Relaxed structures: P42/mnm MgF2(110) on P213 RuSi(110)

3 cells of MgF2(110) on 2 of RuSi(110), with [1-10] along [1-10]; the film is strained by +3.5% and +2.5% in the plane and −1.1% along its normal. The learned potential PET-MAD placed the film on the substrate, for up to three pairs of terminations. DFT then relaxed up to 6 Å on each side of the interface, with the rest of the substrate held and the rest of the film rigid, and the same atoms of each slab alone.

The interface (72 F, 36 Mg, 56 Ru and 56 Si atoms), relaxed in r2SCAN+rVV10:
220
Lattice="0 6.6485 0 -9.4023 0 0 0 0 56" pbc="T T F"
Si -6.559 3.233 6.759
Si -1.858 3.233 6.759
Ru -8.878 2.634 7.282
Ru -4.176 2.634 7.282
Si -7.508 0.644 7.431
Si -2.806 0.644 7.431
Ru -5.184 0.105 8.029
Ru -0.482 0.105 8.029
Ru -7.497 4.997 8.154
Ru -2.796 4.997 8.154
Si -5.087 4.452 8.696
Si -0.386 4.452 8.696
Ru -6.482 2.418 8.969
Ru -1.78 2.418 8.969
Si -8.963 1.733 9.496
Si -4.262 1.733 9.496
Si -6.613 6.608 9.945
Si -1.912 6.608 9.945
Si -7.447 3.952 10.537
Si -2.746 3.952 10.537
Ru -8.857 5.855 10.541
Ru -4.156 5.855 10.541
Ru -7.604 1.663 11.427
Ru -2.903 1.663 11.427
Ru -5.256 3.335 11.353
Ru -0.555 3.335 11.353
Si -5.114 1.078 12.2
Si -0.413 1.078 12.2
Ru -6.487 5.785 12.2
Ru -1.786 5.785 12.2
Si -8.99 4.986 12.783
Si -4.288 4.986 12.783
Si -6.639 3.324 13.278
Si -1.938 3.324 13.278
Si -7.465 0.584 13.862
Si -2.763 0.584 13.862
Ru -8.838 2.525 13.862
Ru -4.136 2.525 13.862
Ru -5.266 0 14.66
Ru -0.565 0 14.66
Ru -7.616 4.986 14.725
Ru -2.915 4.986 14.725
Ru -6.487 2.461 15.524
Ru -1.786 2.461 15.524
Si -5.114 4.403 15.524
Si -0.413 4.403 15.524
Si -8.99 1.662 16.108
Si -4.288 1.662 16.108
Si -6.639 0 16.602
Si -1.938 0 16.602
Si -7.465 3.908 17.186
Si -2.763 3.908 17.186
Ru -8.838 5.85 17.186
Ru -4.136 5.85 17.186
Ru -7.616 1.662 18.049
Ru -2.915 1.662 18.049
Ru -5.266 3.324 17.985
Ru -0.565 3.324 17.985
Si -5.114 1.078 18.848
Si -0.413 1.078 18.848
Ru -6.487 5.785 18.848
Ru -1.786 5.785 18.848
Si -8.99 4.986 19.432
Si -4.288 4.986 19.432
Si -6.639 3.324 19.927
Si -1.938 3.324 19.927
Si -7.465 0.584 20.51
Si -2.763 0.584 20.51
Ru -8.838 2.525 20.51
Ru -4.136 2.525 20.51
Ru -5.266 0 21.309
Ru -0.565 0 21.309
Ru -7.616 4.986 21.374
Ru -2.915 4.986 21.374
Ru -6.487 2.461 22.172
Ru -1.786 2.461 22.172
Si -5.114 4.403 22.172
Si -0.413 4.403 22.172
Si -8.99 1.662 22.756
Si -4.288 1.662 22.756
Si -6.639 0 23.251
Si -1.938 0 23.251
Si -7.465 3.908 23.834
Si -2.763 3.908 23.834
Ru -8.838 5.85 23.834
Ru -4.136 5.85 23.834
Ru -5.263 3.337 24.605
Ru -0.555 3.328 24.596
Ru -7.6 1.659 24.664
Ru -2.905 1.658 24.666
Si -5.092 1.043 25.494
Si -0.38 1.034 25.486
Ru -6.502 5.772 25.498
Ru -1.804 5.763 25.472
Si -8.939 5.005 26.105
Si -4.26 5.016 26.131
Si -1.916 3.315 26.542
Si -6.575 3.323 26.589
Ru -8.799 2.584 27.041
Ru -4.115 2.583 27.046
Si -7.433 0.57 27.337
Si -2.761 0.562 27.281
Ru -5.136 0.023 27.822
Ru -0.436 0.004 27.777
Ru -7.527 4.947 28.069
Ru -2.841 4.95 28.052
Si -0.464 4.346 28.535
Ru -1.78 2.342 28.699
Ru -6.449 2.409 28.752
Si -5.157 4.483 28.876
Si -8.85 1.695 29.25
Si -4.113 1.718 29.253
F -5.122 4.911 30.662
F -8.257 5.118 30.73
F -2.101 5.188 30.768
Mg -0.475 5.154 31.906
F -6.708 0.508 31.957
F -3.635 0.51 32.009
F -0.472 0.534 31.993
Mg -8.295 1.823 32.021
Mg -5.181 1.817 32.042
Mg -2.039 1.815 31.974
F -6.726 3.101 32.044
F -0.477 3.115 32.025
Mg -6.783 5.128 31.988
Mg -3.55 5.128 32.031
F -3.609 3.102 32.074
F -5.181 5.148 33.205
F -2.002 5.145 33.276
F -8.327 5.15 33.253
F -2.037 1.787 33.946
F -8.296 1.788 33.962
F -5.18 1.789 33.975
Mg -6.74 1.797 35.236
Mg -3.599 1.797 35.218
Mg -0.473 1.796 35.216
F -6.737 3.822 35.197
F -3.609 3.821 35.195
F -0.467 3.813 35.225
Mg -8.313 5.125 35.212
Mg -5.174 5.126 35.202
Mg -2.028 5.123 35.22
F -6.737 6.424 35.21
F -3.608 6.424 35.207
F -0.468 6.431 35.237
F -8.305 1.799 36.478
F -5.171 1.799 36.478
F -2.037 1.799 36.478
F -8.305 5.124 37.177
F -5.171 5.124 37.177
F -2.037 5.124 37.177
F -6.738 0.499 38.431
F -3.604 0.499 38.431
F -0.47 0.499 38.431
Mg -8.306 1.8 38.432
Mg -5.172 1.8 38.432
Mg -2.038 1.8 38.432
F -6.739 3.1 38.431
F -3.604 3.1 38.431
F -0.47 3.1 38.431
Mg -6.738 5.124 38.432
Mg -3.604 5.124 38.432
Mg -0.47 5.124 38.432
F -8.305 5.124 39.687
F -5.171 5.124 39.687
F -2.037 5.124 39.687
F -8.305 1.8 40.386
F -5.171 1.8 40.386
F -2.037 1.8 40.386
Mg -6.738 1.8 41.641
Mg -3.604 1.8 41.641
Mg -0.47 1.8 41.641
F -6.738 3.823 41.64
F -3.604 3.823 41.64
F -0.47 3.823 41.64
Mg -8.306 5.124 41.641
Mg -5.172 5.124 41.641
Mg -2.038 5.124 41.641
F -6.739 6.425 41.64
F -3.604 6.425 41.64
F -0.47 6.425 41.64
F -8.305 1.799 42.896
F -5.171 1.799 42.896
F -2.037 1.799 42.896
F -8.305 5.124 43.595
F -5.171 5.124 43.595
F -2.037 5.124 43.595
Mg -6.739 5.125 44.823
Mg -3.604 5.125 44.823
Mg -0.47 5.125 44.823
F -6.738 0.487 44.863
F -3.604 0.487 44.863
F -0.47 0.487 44.863
Mg -8.306 1.799 44.896
Mg -5.172 1.799 44.896
Mg -2.038 1.799 44.896
F -6.739 3.112 44.863
F -3.605 3.112 44.863
F -0.471 3.112 44.863
F -8.305 5.127 46.099
F -5.171 5.127 46.099
F -2.037 5.127 46.099
F -8.304 1.797 46.854
F -5.17 1.797 46.854
F -2.036 1.797 46.854
Mg -8.306 5.124 48.007
Mg -5.172 5.124 48.007
Mg -2.038 5.124 48.007
Mg -6.737 1.798 48.246
Mg -3.603 1.798 48.246
Mg -0.468 1.798 48.246
F -6.739 3.886 48.204
F -3.605 3.886 48.204
F -0.471 3.886 48.204
F -6.739 6.36 48.204
F -3.605 6.36 48.204
F -0.471 6.36 48.204
F -8.303 1.799 49.36
F -5.169 1.799 49.36
F -2.035 1.799 49.36

The strained slab of P42/mnm MgF2(110) alone (72 F and 36 Mg atoms), relaxed in r2SCAN+rVV10:
108
Lattice="0 6.6485 0 -9.4023 0 0 0 0 32" pbc="T T F"
F -8.316 5.103 6.684
F -5.181 5.104 6.684
F -2.047 5.103 6.684
F -6.747 0.542 7.842
F -3.614 0.542 7.841
F -0.479 0.542 7.841
F -6.748 3.019 7.842
F -3.613 3.019 7.841
F -0.48 3.018 7.841
Mg -6.748 5.104 7.782
Mg -3.614 5.104 7.782
Mg -0.48 5.104 7.782
Mg -8.315 1.78 8.028
Mg -5.181 1.78 8.027
Mg -2.047 1.78 8.027
F -8.315 5.105 9.19
F -5.181 5.105 9.19
F -2.047 5.105 9.19
F -8.315 1.781 9.939
F -5.181 1.781 9.939
F -2.047 1.781 9.939
Mg -8.315 5.104 11.144
Mg -5.181 5.105 11.144
Mg -2.047 5.104 11.144
Mg -6.748 1.78 11.214
Mg -3.614 1.78 11.214
Mg -0.48 1.78 11.214
F -6.748 3.792 11.18
F -3.614 3.792 11.18
F -0.479 3.792 11.18
F -6.748 6.417 11.18
F -3.614 6.417 11.18
F -0.48 6.417 11.179
F -8.315 1.78 12.442
F -5.181 1.78 12.442
F -2.047 1.78 12.442
F -8.315 5.104 13.14
F -5.181 5.104 13.14
F -2.047 5.104 13.14
F -6.748 0.48 14.395
F -3.614 0.48 14.395
F -0.479 0.48 14.395
Mg -8.316 1.781 14.396
Mg -5.181 1.781 14.396
Mg -2.047 1.781 14.396
F -6.748 3.081 14.395
F -3.614 3.081 14.395
F -0.48 3.081 14.395
Mg -6.748 5.105 14.396
Mg -3.614 5.105 14.396
Mg -0.48 5.105 14.396
F -8.315 5.104 15.651
F -5.181 5.104 15.651
F -2.047 5.104 15.651
F -8.315 1.78 16.349
F -5.181 1.78 16.349
F -2.047 1.78 16.349
Mg -6.748 1.78 17.605
Mg -3.614 1.78 17.605
Mg -0.48 1.78 17.605
F -6.748 3.804 17.604
F -3.614 3.804 17.604
F -0.479 3.804 17.604
Mg -8.316 5.105 17.605
Mg -5.181 5.105 17.605
Mg -2.047 5.105 17.605
F -6.748 6.405 17.604
F -3.614 6.405 17.604
F -0.48 6.405 17.604
F -8.315 1.78 18.86
F -5.181 1.78 18.86
F -2.047 1.78 18.86
F -8.315 5.104 19.558
F -5.181 5.104 19.558
F -2.047 5.104 19.558
F -6.748 0.468 20.826
F -3.614 0.468 20.826
F -0.479 0.468 20.826
F -6.748 3.092 20.827
F -3.614 3.092 20.827
F -0.48 3.092 20.827
Mg -6.748 5.105 20.787
Mg -3.614 5.105 20.787
Mg -0.48 5.105 20.787
Mg -8.316 1.78 20.86
Mg -5.182 1.78 20.86
Mg -2.048 1.78 20.86
F -8.315 5.108 22.063
F -5.181 5.108 22.063
F -2.046 5.108 22.063
F -8.314 1.778 22.818
F -5.18 1.778 22.818
F -2.046 1.778 22.818
Mg -8.316 5.104 23.971
Mg -5.182 5.104 23.971
Mg -2.048 5.104 23.971
Mg -6.746 1.779 24.209
Mg -3.612 1.779 24.209
Mg -0.478 1.779 24.209
F -6.749 3.867 24.168
F -3.615 3.867 24.168
F -0.481 3.867 24.168
F -6.749 6.341 24.168
F -3.615 6.341 24.168
F -0.481 6.341 24.168
F -8.313 1.78 25.324
F -5.179 1.78 25.324
F -2.045 1.78 25.324
